Relaxed crystal structures

BiSb (C2/m), relaxed in r2SCAN+rVV10:
{"group": "C2/m", "cell": {"a": 12.513, "b": 4.406, "c": 4.875, "beta": 92.6}, "sites": [["Bi", "4i", 0.1212, 0, 0.0644], ["Sb", "4i", 0.6123, 0, 0.4746]]}

SbAs (Pmna), relaxed in r2SCAN+rVV10:
{"group": "Pmna", "cell": {"a": 3.982, "b": 4.59, "c": 11.984}, "sites": [["Sb", "4h", 0, 0.0712, 0.1184], ["As", "4h", 0, 0.4635, 0.3986]]}

SbAs (P2/m), relaxed in r2SCAN:
{"group": "P2/m", "cell": {"a": 6.26, "b": 4.011, "c": 4.56, "beta": 102.97}, "sites": [["Sb", "2m", 0.2589, 0, -0.0208], ["As", "2n", 0.203, 0.5, 0.5704]]}

BiSb (Pnma), relaxed in r2SCAN:
{"group": "Pnma", "cell": {"a": 12.67, "b": 4.41, "c": 5.024}, "sites": [["Bi", "4c", 0.1284, 0.25, 0.1082], ["Sb", "4c", 0.858, 0.25, 0.4934]]}
